Relaxed structures from a DFT study of N on C's site at the Si core of the basal 30° Shockley partial in SiC (P63mc)

They can include metastable forms and reference structures, such as a clean host or a free molecule. Learned potentials proposed many of the starting structures, and made any amorphous part.

The defect in the perfect supercell (C447NSi448, charge -1), relaxed in r2SCAN:
896
Lattice="18.6574 -20.1532 -1.5388 18.6574 20.1532 1.5388 0 0 12.3107" pbc="T T T"
Si 17.766 -17.633 -0.001
C 17.768 -15.744 -0.005
Si 15.989 -15.115 -0.004
Si 21.32 -15.115 -0.005
C 15.993 -13.228 0
C 21.323 -13.228 -0.001
Si 14.215 -12.596 0
Si 19.546 -12.596 -0.001
Si 24.877 -12.596 -0.001
C 14.217 -10.702 0.001
C 19.548 -10.702 0.001
C 24.879 -10.702 0.002
Si 10.663 -10.077 0.001
Si 15.994 -10.077 0.001
Si 21.325 -10.077 0.001
Si 26.655 -10.077 0.001
C 10.662 -8.188 -0.001
C 15.993 -8.189 0
C 21.323 -8.189 0
C 26.654 -8.189 0
Si 7.108 -7.558 -0.001
Si 12.439 -7.558 -0.001
Si 17.77 -7.558 -0.001
Si 23.1 -7.558 0
Si 28.431 -7.558 0
C 7.105 -5.662 -0.004
C 12.437 -5.663 -0.003
C 17.768 -5.663 -0.003
C 23.099 -5.663 -0.002
C 28.43 -5.663 -0.002
Si 5.33 -5.04 -0.005
Si 10.661 -5.039 -0.003
Si 15.991 -5.039 -0.003
Si 21.322 -5.039 -0.002
Si 26.653 -5.039 -0.002
Si 31.982 -5.04 -0.003
C 10.661 -3.15 -0.001
C 15.992 -3.151 -0.001
C 21.323 -3.15 0
C 26.654 -3.15 0
C 31.985 -3.15 0.001
C 5.329 -3.149 -0.001
Si 3.557 -2.523 -0.008
Si 8.885 -2.519 -0.001
Si 14.216 -2.519 -0.001
Si 19.546 -2.519 0
Si 24.877 -2.519 0
Si 30.207 -2.519 0.001
C 3.539 -0.628 0.008
C 8.885 -0.625 0.002
C 14.216 -0.625 0.001
C 19.548 -0.625 0.001
C 24.879 -0.625 0.002
C 30.212 -0.625 0.004
C 35.556 -0.628 0.02
Si 5.333 0.003 0.006
Si 10.663 0 0.001
Si 15.993 0 0.001
Si 21.324 0 0.001
Si 26.656 0 0.003
Si 31.985 0.002 0.005
C 18.667 -18.281 1.527
Si 20.437 -17.63 1.541
C 15.102 -15.74 1.534
C 20.432 -15.743 1.533
Si 18.657 -15.115 1.534
C 13.327 -13.227 1.538
C 18.658 -13.229 1.538
C 23.987 -13.229 1.536
Si 16.881 -12.595 1.539
Si 22.212 -12.595 1.538
C 11.552 -10.701 1.54
C 16.883 -10.702 1.54
C 22.213 -10.702 1.54
Si 13.329 -10.077 1.54
Si 18.659 -10.077 1.54
Si 23.99 -10.077 1.54
C 7.997 -8.188 1.538
C 13.328 -8.189 1.538
C 18.658 -8.189 1.538
C 23.989 -8.189 1.539
C 29.32 -8.189 1.539
Si 9.774 -7.558 1.538
Si 15.104 -7.558 1.538
Si 20.435 -7.558 1.538
Si 25.766 -7.558 1.539
C 9.771 -5.663 1.535
C 15.102 -5.663 1.536
C 20.433 -5.663 1.536
C 25.764 -5.663 1.537
C 31.095 -5.663 1.536
Si 7.995 -5.04 1.535
Si 13.326 -5.039 1.536
Si 18.657 -5.039 1.536
Si 23.987 -5.039 1.537
Si 29.317 -5.039 1.537
C 7.995 -3.15 1.537
C 13.326 -3.151 1.537
C 18.658 -3.15 1.538
C 23.989 -3.15 1.539
C 29.32 -3.15 1.54
Si 6.221 -2.519 1.538
Si 11.55 -2.519 1.538
Si 16.881 -2.519 1.538
Si 22.212 -2.519 1.539
Si 27.542 -2.519 1.54
Si 32.869 -2.52 1.54
N 0.894 -0.628 1.546
C 6.218 -0.625 1.542
C 11.551 -0.625 1.54
C 16.882 -0.625 1.54
C 22.214 -0.625 1.541
C 27.546 -0.624 1.542
C 32.879 -0.625 1.544
Si 2.694 0.006 1.54
Si 7.999 0 1.54
Si 13.329 -0.001 1.54
Si 18.659 -0.001 1.54
Si 23.991 -0.001 1.541
Si 29.322 0 1.542
Si 34.646 0.006 1.544
C 2.652 1.872 1.539
C 7.996 1.887 1.537
C 13.327 1.888 1.538
C 18.658 1.888 1.539
C 23.989 1.888 1.54
C 29.32 1.888 1.541
C 34.65 1.889 1.54
Si 4.445 2.512 1.538
Si 9.774 2.518 1.537
Si 15.104 2.518 1.538
Si 20.435 2.518 1.539
Si 25.766 2.518 1.539
Si 31.095 2.518 1.54
C 4.435 4.406 1.533
C 9.771 4.413 1.535
C 15.102 4.414 1.536
C 20.434 4.414 1.537
C 25.764 4.414 1.537
C 31.094 4.413 1.536
Si 7.995 5.038 1.535
Si 13.326 5.038 1.536
Si 18.657 5.038 1.537
Si 23.987 5.037 1.537
Si 29.317 5.038 1.537
C 7.996 6.926 1.538
C 13.327 6.927 1.538
C 18.658 6.927 1.538
C 23.988 6.927 1.539
C 29.319 6.926 1.539
Si 11.55 7.557 1.538
Si 16.881 7.558 1.539
Si 22.212 7.557 1.539
Si 27.542 7.557 1.539
C 11.552 9.452 1.541
C 16.883 9.453 1.541
C 22.213 9.453 1.541
C 27.544 9.452 1.54
Si 13.328 10.076 1.54
Si 18.659 10.076 1.541
Si 23.99 10.076 1.541
C 13.328 11.965 1.539
C 18.659 11.967 1.539
C 23.988 11.967 1.539
Si 15.104 12.594 1.538
Si 20.435 12.595 1.538
C 15.103 14.49 1.535
C 20.433 14.494 1.534
Si 18.658 15.113 1.538
C 18.662 17.024 1.545
Si 16.874 17.631 1.542
Si 17.77 -17.641 3.079
C 17.77 -15.747 3.069
Si 15.991 -15.117 3.073
Si 21.322 -15.114 3.074
C 15.994 -13.229 3.077
C 21.323 -13.228 3.076
Si 14.216 -12.596 3.078
Si 19.546 -12.596 3.077
Si 24.877 -12.596 3.076
C 14.218 -10.702 3.079
C 19.548 -10.702 3.079
C 24.878 -10.702 3.079
Si 10.663 -10.077 3.079
Si 15.994 -10.077 3.079
Si 21.325 -10.077 3.079
Si 26.655 -10.077 3.079
C 10.662 -8.188 3.077
C 15.993 -8.189 3.077
C 21.323 -8.189 3.077
C 26.654 -8.189 3.078
Si 7.108 -7.558 3.076
Si 12.439 -7.558 3.077
Si 17.769 -7.558 3.077
Si 23.1 -7.558 3.077
Si 28.431 -7.558 3.078
C 7.105 -5.662 3.073
C 12.437 -5.663 3.074
C 17.768 -5.663 3.075
C 23.099 -5.663 3.075
C 28.43 -5.663 3.075
Si 5.33 -5.039 3.075
Si 10.661 -5.039 3.074
Si 15.991 -5.039 3.075
Si 21.322 -5.039 3.076
Si 26.653 -5.039 3.076
Si 31.982 -5.04 3.075
C 10.661 -3.15 3.076
C 15.992 -3.151 3.077
C 21.323 -3.15 3.078
C 26.654 -3.15 3.078
C 31.985 -3.15 3.079
C 5.328 -3.149 3.076
Si 3.557 -2.522 3.084
Si 8.885 -2.519 3.076
Si 14.216 -2.519 3.077
Si 19.546 -2.519 3.077
Si 24.877 -2.519 3.078
Si 30.207 -2.519 3.079
C 3.537 -0.628 3.077
C 8.885 -0.625 3.079
C 14.216 -0.625 3.079
C 19.548 -0.625 3.079
C 24.879 -0.625 3.08
C 30.212 -0.625 3.082
C 35.555 -0.628 3.07
Si 5.332 0.003 3.077
Si 10.663 0 3.079
Si 15.993 0 3.079
Si 21.324 0 3.079
Si 26.655 0 3.08
Si 31.985 0.002 3.082
Si 37.303 0.006 3.104
C 5.329 1.886 3.077
C 10.662 1.888 3.076
C 15.993 1.888 3.077
C 21.324 1.888 3.078
C 26.654 1.888 3.079
C 31.985 1.888 3.079
Si 7.108 2.519 3.076
Si 12.439 2.519 3.076
Si 17.769 2.519 3.077
Si 23.1 2.519 3.078
Si 28.43 2.519 3.079
Si 33.758 2.521 3.079
C 7.104 4.413 3.073
C 12.437 4.414 3.074
C 17.768 4.414 3.075
C 23.099 4.414 3.076
C 28.43 4.414 3.075
Si 5.329 5.036 3.073
Si 10.66 5.037 3.074
Si 15.991 5.038 3.075
Si 21.322 5.037 3.076
Si 26.653 5.037 3.076
Si 31.982 5.038 3.075
C 10.662 6.926 3.077
C 15.993 6.927 3.077
C 21.323 6.927 3.077
C 26.654 6.926 3.078
Si 8.885 7.558 3.077
Si 14.216 7.558 3.077
Si 19.547 7.558 3.078
Si 24.877 7.558 3.078
Si 30.207 7.558 3.078
C 8.887 9.452 3.079
C 14.218 9.453 3.08
C 19.548 9.454 3.08
C 24.878 9.453 3.079
Si 10.663 10.076 3.079
Si 15.994 10.076 3.079
Si 21.325 10.076 3.079
Si 26.655 10.076 3.079
C 15.994 11.966 3.078
C 21.323 11.967 3.077
Si 12.439 12.595 3.078
Si 17.77 12.595 3.077
Si 23.099 12.596 3.077
C 17.768 14.495 3.073
C 23.094 14.497 3.073
Si 15.987 15.111 3.074
Si 21.319 15.113 3.073
C 15.991 17.002 3.078
C 21.316 17.023 3.076
Si 19.548 17.612 3.079
C 18.661 -18.267 4.616
Si 20.436 -17.632 4.618
C 15.104 -15.74 4.612
C 20.433 -15.74 4.611
Si 18.657 -15.117 4.612
C 13.327 -13.228 4.616
C 18.657 -13.23 4.615
C 23.988 -13.227 4.615
Si 16.881 -12.596 4.616
Si 22.212 -12.595 4.616
C 11.552 -10.702 4.618
C 16.883 -10.702 4.618
C 22.213 -10.702 4.618
Si 13.328 -10.077 4.618
Si 18.659 -10.077 4.618
Si 23.99 -10.077 4.618
C 7.997 -8.188 4.616
C 13.328 -8.189 4.616
C 18.658 -8.189 4.616
C 23.989 -8.189 4.617
C 29.32 -8.189 4.617
Si 9.774 -7.558 4.615
Si 15.104 -7.558 4.616
Si 20.435 -7.558 4.616
Si 25.766 -7.558 4.616
C 9.771 -5.663 4.613
C 15.102 -5.663 4.614
C 20.433 -5.663 4.614
C 25.765 -5.663 4.614
C 31.095 -5.663 4.614
Si 7.995 -5.04 4.613
Si 13.326 -5.039 4.614
Si 18.657 -5.039 4.614
Si 23.988 -5.039 4.615
Si 29.318 -5.039 4.614
C 7.995 -3.15 4.614
C 13.326 -3.151 4.615
C 18.658 -3.151 4.616
C 23.989 -3.15 4.617
C 29.32 -3.151 4.617
Si 6.221 -2.52 4.617
Si 11.55 -2.519 4.615
Si 16.881 -2.519 4.616
Si 22.212 -2.519 4.617
Si 27.543 -2.519 4.617
Si 32.872 -2.519 4.617
C 0.898 -0.627 4.605
C 6.215 -0.625 4.617
C 11.551 -0.625 4.618
C 16.882 -0.625 4.618
C 22.214 -0.624 4.619
C 27.546 -0.624 4.62
C 32.883 -0.624 4.618
Si 2.673 0.006 4.627
Si 7.997 0 4.616
Si 13.328 -0.001 4.617
Si 18.659 -0.001 4.618
Si 23.991 -0.001 4.619
Si 29.322 0 4.62
Si 34.657 0.003 4.622
C 2.667 1.888 4.616
C 7.995 1.888 4.615
C 13.327 1.888 4.615
C 18.658 1.888 4.616
C 23.989 1.888 4.617
C 29.32 1.888 4.618
C 34.653 1.887 4.616
Si 4.446 2.52 4.617
Si 9.774 2.518 4.615
Si 15.104 2.519 4.615
Si 20.435 2.518 4.616
Si 25.766 2.518 4.617
Si 31.096 2.519 4.618
C 4.44 4.413 4.612
C 9.771 4.413 4.612
C 15.103 4.414 4.614
C 20.434 4.414 4.614
C 25.764 4.414 4.614
C 31.095 4.413 4.614
Si 7.995 5.038 4.612
Si 13.326 5.038 4.614
Si 18.657 5.037 4.614
Si 23.988 5.037 4.615
Si 29.318 5.037 4.614
C 7.996 6.926 4.615
C 13.327 6.927 4.616
C 18.658 6.927 4.616
C 23.988 6.927 4.616
C 29.319 6.926 4.616
Si 11.55 7.557 4.616
Si 16.881 7.558 4.616
Si 22.212 7.557 4.616
Si 27.542 7.557 4.617
C 11.552 9.452 4.618
C 16.883 9.453 4.619
C 22.213 9.453 4.618
C 27.544 9.452 4.618
Si 13.329 10.076 4.618
Si 18.659 10.076 4.618
Si 23.99 10.076 4.617
C 13.328 11.965 4.617
C 18.659 11.967 4.616
C 23.988 11.967 4.615
Si 15.104 12.595 4.616
Si 20.435 12.595 4.615
C 15.103 14.491 4.613
C 20.433 14.495 4.611
Si 18.658 15.113 4.61
C 18.662 17.024 4.61
Si 16.873 17.631 4.615
C 17.77 14.498 6.149
Si 17.771 -17.634 6.155
C 17.768 -15.742 6.15
Si 15.991 -15.115 6.152
Si 21.323 -15.114 6.151
C 15.993 -13.228 6.155
C 21.323 -13.227 6.154
Si 14.216 -12.596 6.155
Si 19.546 -12.597 6.154
Si 24.878 -12.595 6.154
C 14.217 -10.702 6.157
C 19.547 -10.703 6.157
C 24.879 -10.701 6.157
Si 10.663 -10.077 6.156
Si 15.994 -10.077 6.157
Si 21.324 -10.077 6.157
Si 26.655 -10.077 6.157
C 10.662 -8.189 6.155
C 15.993 -8.189 6.155
C 21.323 -8.189 6.155
C 26.654 -8.188 6.156
Si 7.109 -7.559 6.154
Si 12.439 -7.558 6.154
Si 17.77 -7.558 6.155
Si 23.1 -7.558 6.155
Si 28.431 -7.558 6.155
C 7.106 -5.663 6.151
C 12.437 -5.663 6.152
C 17.768 -5.663 6.153
C 23.099 -5.663 6.153
C 28.43 -5.663 6.153
Si 5.331 -5.04 6.152
Si 10.661 -5.039 6.152
Si 15.991 -5.039 6.153
Si 21.322 -5.039 6.153
Si 26.653 -5.039 6.154
Si 31.983 -5.039 6.153
C 5.331 -3.151 6.154
C 10.661 -3.15 6.154
C 15.992 -3.15 6.154
C 21.323 -3.151 6.155
C 26.655 -3.15 6.156
C 31.987 -3.15 6.156
Si 3.558 -2.52 6.157
Si 8.885 -2.519 6.154
Si 14.215 -2.519 6.154
Si 19.546 -2.519 6.155
Si 24.878 -2.519 6.156
Si 30.208 -2.519 6.156
C 3.556 -0.626 6.158
C 8.884 -0.625 6.156
C 14.216 -0.625 6.156
C 19.548 -0.625 6.157
C 24.88 -0.625 6.158
C 30.214 -0.625 6.158
C 35.544 -0.625 6.159
Si 0.001 0.004 6.159
Si 5.333 0.002 6.159
Si 10.662 0 6.156
Si 15.993 0 6.156
Si 21.324 0 6.157
Si 26.656 0 6.158
Si 31.989 0.001 6.159
C 5.332 1.888 6.154
C 10.662 1.888 6.154
C 15.993 1.888 6.155
C 21.324 1.888 6.156
C 26.655 1.888 6.157
C 31.987 1.888 6.157
Si 7.109 2.52 6.153
Si 12.439 2.519 6.154
Si 17.769 2.519 6.155
Si 23.1 2.519 6.156
Si 28.431 2.519 6.157
Si 33.761 2.52 6.156
C 7.106 4.414 6.151
C 12.437 4.414 6.152
C 17.768 4.414 6.153
C 23.099 4.414 6.153
C 28.43 4.414 6.153
Si 5.331 5.039 6.151
Si 10.66 5.037 6.152
Si 15.991 5.038 6.153
Si 21.322 5.037 6.153
Si 26.653 5.037 6.154
Si 31.983 5.037 6.152
C 10.662 6.926 6.154
C 15.993 6.927 6.155
C 21.323 6.927 6.155
C 26.654 6.926 6.155
Si 8.885 7.558 6.154
Si 14.216 7.558 6.155
Si 19.547 7.558 6.155
Si 24.877 7.558 6.155
Si 30.208 7.557 6.155
C 8.886 9.452 6.157
C 14.218 9.453 6.157
C 19.548 9.453 6.157
C 24.878 9.453 6.157
Si 10.663 10.076 6.157
Si 15.995 10.077 6.157
Si 21.325 10.076 6.157
Si 26.655 10.076 6.157
C 15.994 11.967 6.155
C 21.324 11.966 6.154
Si 12.439 12.595 6.155
Si 17.77 12.596 6.154
Si 23.101 12.594 6.154
C 23.098 14.49 6.151
Si 15.99 15.114 6.152
Si 21.323 15.11 6.154
C 15.995 17.004 6.154
C 21.324 17.002 6.155
Si 19.553 17.631 6.161
C 18.662 -18.267 7.696
Si 20.436 -17.63 7.69
C 15.104 -15.741 7.691
C 20.433 -15.74 7.689
Si 18.657 -15.117 7.69
C 13.327 -13.228 7.694
C 18.657 -13.229 7.694
C 23.988 -13.227 7.693
Si 16.881 -12.596 7.694
Si 22.212 -12.595 7.693
C 11.552 -10.702 7.696
C 16.883 -10.702 7.696
C 22.213 -10.702 7.696
Si 13.328 -10.077 7.695
Si 18.659 -10.077 7.695
Si 23.99 -10.077 7.696
C 7.997 -8.189 7.693
C 13.328 -8.189 7.694
C 18.658 -8.189 7.694
C 23.989 -8.189 7.694
C 29.32 -8.188 7.695
Si 9.774 -7.558 7.693
Si 15.104 -7.558 7.693
Si 20.435 -7.558 7.694
Si 25.766 -7.558 7.694
C 9.772 -5.663 7.691
C 15.102 -5.663 7.691
C 20.433 -5.663 7.692
C 25.764 -5.663 7.692
C 31.096 -5.662 7.691
Si 7.996 -5.04 7.69
Si 13.326 -5.039 7.691
Si 18.657 -5.039 7.692
Si 23.988 -5.039 7.692
Si 29.318 -5.039 7.692
C 7.996 -3.151 7.692
C 13.326 -3.151 7.693
C 18.658 -3.151 7.694
C 23.989 -3.15 7.694
C 29.321 -3.15 7.695
Si 6.222 -2.519 7.693
Si 11.55 -2.519 7.693
Si 16.881 -2.519 7.694
Si 22.212 -2.519 7.694
Si 27.543 -2.519 7.695
Si 32.874 -2.519 7.696
C 0.895 -0.625 7.7
C 6.221 -0.625 7.697
C 11.55 -0.625 7.695
C 16.882 -0.625 7.695
C 22.214 -0.625 7.696
C 27.547 -0.624 7.698
C 32.879 -0.624 7.699
Si 2.671 0.002 7.697
Si 7.999 0 7.696
Si 13.328 0 7.695
Si 18.659 -0.001 7.695
Si 23.991 -0.001 7.696
Si 29.324 0 7.698
Si 34.653 0.001 7.699
C 2.668 1.888 7.694
C 7.997 1.888 7.693
C 13.327 1.888 7.693
C 18.658 1.888 7.694
C 23.989 1.888 7.695
C 29.321 1.888 7.696
C 34.653 1.887 7.696
Si 4.446 2.519 7.693
Si 9.775 2.519 7.692
Si 15.104 2.518 7.693
Si 20.435 2.518 7.694
Si 25.766 2.518 7.695
Si 31.097 2.518 7.695
C 4.441 4.413 7.689
C 9.771 4.413 7.69
C 15.102 4.414 7.691
C 20.434 4.414 7.692
C 25.764 4.413 7.692
C 31.096 4.413 7.691
Si 7.995 5.038 7.69
Si 13.326 5.038 7.691
Si 18.657 5.038 7.692
Si 23.988 5.037 7.692
Si 29.318 5.037 7.692
C 7.996 6.926 7.693
C 13.327 6.927 7.693
C 18.658 6.927 7.694
C 23.989 6.927 7.694
C 29.32 6.926 7.694
Si 11.55 7.557 7.693
Si 16.881 7.558 7.694
Si 22.212 7.557 7.694
Si 27.542 7.557 7.694
C 11.552 9.452 7.696
C 16.883 9.453 7.696
C 22.213 9.452 7.696
C 27.544 9.452 7.696
Si 13.329 10.076 7.696
Si 18.659 10.076 7.696
Si 23.99 10.075 7.696
C 13.328 11.965 7.694
C 18.658 11.967 7.693
C 23.989 11.965 7.694
Si 15.104 12.595 7.694
Si 20.435 12.594 7.694
C 15.104 14.491 7.69
C 20.433 14.49 7.69
Si 18.658 15.114 7.691
C 18.66 17.005 7.693
Si 16.881 17.634 7.696
Si 17.77 -17.64 9.232
C 17.769 -15.746 9.231
Si 15.991 -15.117 9.23
Si 21.322 -15.114 9.227
C 15.993 -13.229 9.233
C 21.323 -13.228 9.232
Si 14.216 -12.596 9.233
Si 19.546 -12.596 9.232
Si 24.877 -12.596 9.232
C 14.217 -10.702 9.235
C 19.548 -10.702 9.235
C 24.878 -10.702 9.235
Si 10.663 -10.077 9.234
Si 15.994 -10.077 9.234
Si 21.325 -10.077 9.234
Si 26.655 -10.077 9.235
C 10.662 -8.189 9.232
C 15.993 -8.189 9.233
C 21.323 -8.189 9.233
C 26.654 -8.189 9.233
Si 7.109 -7.559 9.232
Si 12.439 -7.558 9.232
Si 17.769 -7.558 9.232
Si 23.1 -7.558 9.233
Si 28.431 -7.558 9.233
C 7.106 -5.663 9.229
C 12.437 -5.663 9.23
C 17.768 -5.663 9.23
C 23.099 -5.663 9.231
C 28.43 -5.663 9.23
Si 5.331 -5.04 9.228
Si 10.661 -5.039 9.23
Si 15.991 -5.039 9.23
Si 21.322 -5.039 9.231
Si 26.653 -5.039 9.231
Si 31.983 -5.039 9.231
C 5.331 -3.151 9.231
C 10.661 -3.15 9.232
C 15.992 -3.15 9.232
C 21.323 -3.15 9.233
C 26.655 -3.15 9.233
C 31.987 -3.15 9.235
Si 3.558 -2.52 9.23
Si 8.885 -2.519 9.232
Si 14.215 -2.519 9.232
Si 19.546 -2.519 9.233
Si 24.877 -2.519 9.233
Si 30.209 -2.519 9.235
C 3.556 -0.626 9.238
C 8.884 -0.625 9.235
C 14.216 -0.625 9.234
C 19.548 -0.625 9.234
C 24.88 -0.625 9.235
C 30.214 -0.625 9.238
C 35.544 -0.626 9.24
Si -0.001 0.003 9.238
Si 5.334 0.002 9.234
Si 10.662 0 9.235
Si 15.993 0 9.234
Si 21.324 0 9.235
Si 26.656 0 9.236
Si 31.989 0.001 9.238
C 5.332 1.888 9.232
C 10.662 1.888 9.232
C 15.993 1.888 9.232
C 21.324 1.888 9.233
C 26.655 1.888 9.234
C 31.987 1.888 9.236
Si 7.109 2.52 9.231
Si 12.439 2.519 9.232
Si 17.769 2.519 9.232
Si 23.1 2.519 9.233
Si 28.431 2.519 9.234
Si 33.761 2.52 9.234
C 7.106 4.414 9.228
C 12.437 4.414 9.23
C 17.768 4.414 9.23
C 23.099 4.414 9.231
C 28.43 4.414 9.231
Si 5.331 5.038 9.228
Si 10.661 5.038 9.23
Si 15.991 5.038 9.23
Si 21.322 5.037 9.231
Si 26.653 5.037 9.231
Si 31.983 5.037 9.23
C 10.662 6.926 9.232
C 15.992 6.927 9.232
C 21.323 6.927 9.233
C 26.654 6.926 9.233
Si 8.885 7.558 9.232
Si 14.216 7.558 9.233
Si 19.547 7.558 9.233
Si 24.877 7.557 9.233
Si 30.208 7.557 9.233
C 8.887 9.452 9.235
C 14.218 9.453 9.235
C 19.548 9.454 9.235
C 24.878 9.452 9.235
Si 10.663 10.076 9.235
Si 15.994 10.076 9.235
Si 21.325 10.075 9.235
Si 26.655 10.075 9.234
C 15.994 11.966 9.233
C 21.324 11.965 9.232
Si 12.439 12.595 9.233
Si 17.77 12.595 9.232
Si 23.101 12.594 9.232
C 17.768 14.492 9.229
C 23.099 14.49 9.229
Si 15.991 15.113 9.23
Si 21.323 15.112 9.229
C 15.995 17.003 9.233
C 21.324 17.002 9.232
Si 19.55 17.634 9.234
Si 18.647 -20.144 10.753
C 18.666 -18.279 10.784
Si 20.436 -17.632 10.767
C 15.102 -15.74 10.768
C 20.432 -15.743 10.767
Si 18.656 -15.115 10.768
C 13.327 -13.227 10.772
C 18.658 -13.229 10.771
C 23.988 -13.229 10.771
Si 16.881 -12.596 10.771
Si 22.212 -12.595 10.771
C 11.552 -10.701 10.773
C 16.883 -10.702 10.773
C 22.213 -10.702 10.774
Si 13.328 -10.077 10.773
Si 18.659 -10.077 10.773
Si 23.99 -10.077 10.773
C 7.997 -8.188 10.771
C 13.328 -8.189 10.771
C 18.658 -8.189 10.771
C 23.989 -8.189 10.772
C 29.32 -8.189 10.772
Si 9.774 -7.558 10.771
Si 15.104 -7.558 10.771
Si 20.435 -7.558 10.771
Si 25.766 -7.558 10.772
C 9.771 -5.663 10.768
C 15.102 -5.663 10.769
C 20.433 -5.663 10.769
C 25.764 -5.663 10.77
C 31.095 -5.663 10.769
Si 7.995 -5.04 10.768
Si 13.326 -5.039 10.769
Si 18.657 -5.039 10.769
Si 23.988 -5.039 10.77
Si 29.318 -5.039 10.77
C 7.995 -3.15 10.77
C 13.326 -3.151 10.771
C 18.658 -3.151 10.771
C 23.989 -3.15 10.772
C 29.32 -3.151 10.772
Si 6.221 -2.519 10.77
Si 11.55 -2.519 10.771
Si 16.881 -2.519 10.771
Si 22.212 -2.519 10.772
Si 27.543 -2.519 10.773
Si 32.873 -2.519 10.774
C 0.899 -0.627 10.794
C 6.215 -0.625 10.777
C 11.551 -0.625 10.773
C 16.882 -0.625 10.773
C 22.214 -0.624 10.774
C 27.546 -0.624 10.775
C 32.884 -0.624 10.781
Si 2.673 0.006 10.77
Si 7.998 0 10.774
Si 13.328 0 10.773
Si 18.659 -0.001 10.773
Si 23.991 -0.001 10.774
Si 29.322 0 10.775
Si 34.657 0.003 10.775
C 2.667 1.889 10.771
C 7.996 1.888 10.771
C 13.327 1.888 10.771
C 18.658 1.888 10.772
C 23.989 1.888 10.773
C 29.32 1.888 10.774
C 34.653 1.887 10.776
Si 4.447 2.52 10.768
Si 9.774 2.518 10.771
Si 15.104 2.519 10.771
Si 20.435 2.518 10.772
Si 25.766 2.518 10.772
Si 31.097 2.519 10.773
C 4.44 4.413 10.766
C 9.771 4.413 10.768
C 15.103 4.414 10.769
C 20.434 4.414 10.77
C 25.764 4.414 10.77
C 31.095 4.413 10.769
Si 7.995 5.038 10.768
Si 13.326 5.038 10.769
Si 18.657 5.037 10.77
Si 23.988 5.037 10.77
Si 29.318 5.038 10.77
C 7.996 6.926 10.771
C 13.327 6.927 10.771
C 18.658 6.927 10.771
C 23.989 6.927 10.772
C 29.319 6.926 10.772
Si 11.55 7.558 10.771
Si 16.881 7.557 10.772
Si 22.212 7.557 10.772
Si 27.542 7.557 10.772
C 11.552 9.452 10.774
C 16.883 9.453 10.774
C 22.213 9.452 10.774
C 27.544 9.452 10.774
Si 13.329 10.076 10.774
Si 18.659 10.076 10.774
Si 23.99 10.076 10.773
C 13.328 11.965 10.772
C 18.658 11.967 10.772
C 23.989 11.965 10.771
Si 15.104 12.595 10.771
Si 20.435 12.594 10.77
C 15.104 14.491 10.769
C 20.433 14.49 10.767
Si 18.658 15.113 10.767
C 18.66 17.004 10.773
Si 16.881 17.634 10.772
C 5.329 1.887 12.31
C 10.662 1.888 12.31
C 15.993 1.888 12.31
C 21.324 1.888 12.311
C 26.654 1.888 12.312
C 31.985 1.888 12.313
Si 7.109 2.52 12.309
Si 12.439 2.519 12.309
Si 17.769 2.519 12.31
Si 23.1 2.519 12.311
Si 28.43 2.519 12.312
Si 33.758 2.522 12.31
C 7.105 4.413 12.306
C 12.437 4.414 12.307
C 17.768 4.414 12.308
C 23.099 4.414 12.309
C 28.43 4.414 12.308
Si 5.329 5.036 12.306
Si 10.66 5.037 12.307
Si 15.992 5.038 12.308
Si 21.322 5.037 12.309
Si 26.653 5.037 12.309
Si 31.982 5.038 12.308
C 10.662 6.926 12.31
C 15.993 6.927 12.31
C 21.323 6.927 12.31
C 26.654 6.926 12.31
Si 8.885 7.558 12.31
Si 14.216 7.558 12.31
Si 19.547 7.558 12.311
Si 24.877 7.558 12.311
Si 30.207 7.558 12.311
C 8.887 9.452 12.312
C 14.218 9.453 12.313
C 19.548 9.453 12.313
C 24.878 9.453 12.313
Si 10.663 10.076 12.312
Si 15.995 10.076 12.312
Si 21.325 10.076 12.312
Si 26.655 10.076 12.312
C 15.994 11.967 12.311
C 21.324 11.966 12.31
Si 12.439 12.595 12.31
Si 17.77 12.596 12.311
Si 23.101 12.594 12.309
C 17.77 14.498 12.309
C 23.098 14.49 12.306
Si 15.99 15.113 12.308
Si 21.323 15.11 12.304
C 15.995 17.004 12.313
C 21.324 17.001 12.308
Si 19.553 17.631 12.306
